Relaxed structures from a DFT study of the aqueous cleavage of the Si-N bond of Si(CH3)2(NH2)-NHSiH3 (a cluster model of SiCN) by water (helped by H3PO4); 3 further explicit waters

They can include metastable forms and fragments. Learned potentials proposed many of the starting structures.

The reactants' complex (2 C, 23 H, 2 N, 8 O, 1 P and 2 Si atoms, singlet), relaxed in B3LYP-D4 in a continuum of water:
38
pbc="F F F"
C 2.927 -0.117 0.312
Si 1.763 0.409 1.647
C 2.531 1.223 3.117
N 1.105 -1.211 2.289
N 0.408 1.252 1.042
Si -0.663 2.413 1.743
O -2.071 1.847 -2.016
O -1.977 -2.364 -1.697
P -1.23 -1.505 -0.578
O -0.272 -2.359 0.206
O -0.623 -0.271 -1.222
O -2.414 -1.098 0.396
O -4.02 0.808 -0.439
O 1.174 -0.675 -3.184
O -0.418 -2.81 -3.795
H 3.429 0.762 -0.123
H 3.699 -0.795 0.71
H 2.386 -0.639 -0.492
H 1.796 1.379 3.923
H 3.347 0.595 3.51
H 2.953 2.202 2.839
H 0.455 -1.086 3.075
H 1.842 -1.848 2.617
H 0.059 0.852 0.155
H -1.147 3.336 0.685
H -1.859 1.797 2.378
H 0.064 3.182 2.781
H -1.671 2.633 -1.615
H -1.486 1.09 -1.747
H -1.415 -2.553 -2.511
H 0.57 -1.711 1.525
H 2.021 -0.922 -2.783
H -3.408 1.284 -1.059
H -4.749 0.486 -0.992
H 0.575 -0.477 -2.416
H -3.05 -0.395 0.051
H -0.86 -2.647 -4.643
H 0.228 -2.066 -3.688

The products' complex (2 C, 23 H, 2 N, 8 O, 1 P and 2 Si atoms, singlet), relaxed in B3LYP-D4 in a continuum of water:
38
pbc="F F F"
C -1.768 2.887 0.848
Si -0.224 1.895 1.027
C 0.933 2.42 2.366
N -0.755 0.193 1.497
N -0.726 -0.09 -2.291
Si -0.955 0.13 -4.073
O 0.493 1.719 -0.435
O 1.385 -1.495 1.08
P 1.981 -1.374 -0.324
O 2.435 0.049 -0.637
O 3.298 -2.335 -0.385
O 1.068 -1.963 -1.399
O -2.569 -1.052 -0.362
O -1.108 -3.311 -0.608
O 2.844 -0.761 3.223
H -1.527 3.924 0.563
H -2.325 2.912 1.798
H -2.42 2.455 0.072
H 0.424 2.415 3.344
H 1.8 1.744 2.423
H 1.3 3.441 2.174
H -1.097 0.137 2.463
H 0.051 -0.488 1.407
H -1.591 -0.364 -1.776
H -1.947 1.207 -4.249
H 0.368 0.493 -4.616
H -1.437 -1.165 -4.591
H -0.016 -0.843 -2.044
H -0.374 0.758 -1.8
H -1.512 -0.181 0.886
H 1.316 1.114 -0.507
H 3.982 -2.077 0.255
H -2.151 -1.953 -0.397
H -3.526 -1.194 -0.313
H -0.256 -2.859 -0.864
H -0.914 -3.759 0.23
H 2.323 -1.044 2.426
H 3.201 -1.583 3.589

An intermediate (2 C, 23 H, 2 N, 8 O, 1 P and 2 Si atoms, singlet), relaxed in B3LYP-D4 in a continuum of water:
38
pbc="F F F"
C 0.441 2.5 -1.803
Si 1.308 0.894 -1.387
C 2.349 0.027 -2.68
N 2.915 1.845 -0.633
N -0.385 -0.161 -1.991
Si -0.385 -1.954 -2.009
O 0.434 1.926 2.187
O -1.031 -1.06 0.875
P -2.233 -0.137 1.01
O -1.998 0.837 2.258
O -3.521 -0.947 1.46
O -2.565 0.63 -0.236
O -3.101 -2.522 3.534
O -0.463 -2.73 2.892
O 1.15 0.251 0.149
H -0.053 2.442 -2.785
H 1.121 3.365 -1.813
H -0.343 2.696 -1.052
H 2.672 -0.958 -2.303
H 1.787 -0.139 -3.612
H 3.258 0.596 -2.93
H 2.666 2.446 0.16
H 3.381 2.442 -1.323
H -0.581 0.176 -2.94
H -1.742 -2.466 -1.731
H 0.022 -2.342 -3.38
H 0.6 -2.473 -1.043
H 0.954 1.736 2.982
H -2.12 -2.642 3.441
H 3.62 1.187 -0.286
H -1.181 0.185 -1.416
H -3.391 -1.533 2.271
H -1.089 1.265 2.269
H -3.225 -2.059 4.377
H 0.147 -2.284 3.498
H -0.602 -2.091 2.141
H 0.826 1.36 1.477
H 0.357 -0.307 0.376

An intermediate (2 C, 23 H, 2 N, 8 O, 1 P and 2 Si atoms, singlet), relaxed in B3LYP-D4 in a continuum of water:
38
pbc="F F F"
C 0.642 2.247 2.037
Si 0.493 1.407 0.374
C -1.193 1.202 -0.413
N 0.724 3.185 -0.57
N 1.918 0.787 -0.473
Si 3.213 -0.104 0.303
O -1.557 -0.847 2.858
O 0.777 -3.416 -2.62
P 0.003 -2.171 -1.953
O 0.057 -2.293 -0.447
O -1.341 -2.144 -2.611
O 0.86 -0.904 -2.406
O -3.618 -1.547 -1.262
O 0.46 -0.354 1.229
O -2.311 -2.626 0.96
H 0.019 3.155 2.066
H 1.686 2.558 2.207
H 0.344 1.599 2.874
H -1.723 0.305 -0.067
H -1.099 1.142 -1.509
H -1.817 2.082 -0.186
H 1.606 3.65 -0.328
H -0.026 3.838 -0.32
H 2.304 1.434 -1.163
H 4.446 0.185 -0.471
H 2.971 -1.565 0.274
H 3.423 0.313 1.711
H -2.175 -0.102 2.902
H -1.961 -1.487 2.21
H 1.672 -3.555 -2.267
H 1.245 -0.332 -1.674
H 0.705 3.107 -1.593
H -0.26 -0.469 1.922
H -3.651 -0.583 -1.17
H 0.32 -1.116 0.579
H -2.79 -1.722 -1.78
H -1.446 -2.616 0.487
H -2.919 -2.241 0.288

An intermediate (2 C, 23 H, 2 N, 8 O, 1 P and 2 Si atoms, singlet), relaxed in B3LYP-D4 in a continuum of water:
38
pbc="F F F"
C 0.613 1.684 -0.352
Si 0.956 0.083 -1.241
C 2.663 -0.594 -1.545
N 1.037 1.083 -3.008
N -0.506 -0.827 -1.937
Si -0.543 -2.645 -1.848
O 2.281 -0.54 2.26
O -1.468 -0.742 1.52
P -2.654 0.035 0.914
O -2.859 1.387 1.567
O -3.99 -0.863 1.207
O -2.586 0.06 -0.607
O -0.973 2.778 2.856
O 0.045 0.27 3.538
O 0.668 -1.022 0.26
H 0.667 1.575 0.739
H -0.395 2.049 -0.609
H 1.333 2.455 -0.668
H 3.066 -1.141 -0.682
H 2.65 -1.279 -2.409
H 3.351 0.23 -1.794
H 1.805 1.761 -2.992
H 0.188 1.621 -3.217
H -0.706 -0.551 -2.905
H -1.225 -3.029 -0.602
H -1.319 -3.07 -3.032
H 0.84 -3.152 -1.916
H 2.646 -1.304 2.731
H 1.535 -0.205 2.831
H 1.209 0.478 -3.82
H -1.383 -0.464 -1.383
H -4.22 -0.901 2.149
H -1.687 2.279 2.368
H -1.435 3.256 3.561
H -0.561 -0.144 2.872
H -0.168 1.226 3.444
H 1.373 -0.927 0.978
H -0.245 -0.909 0.775
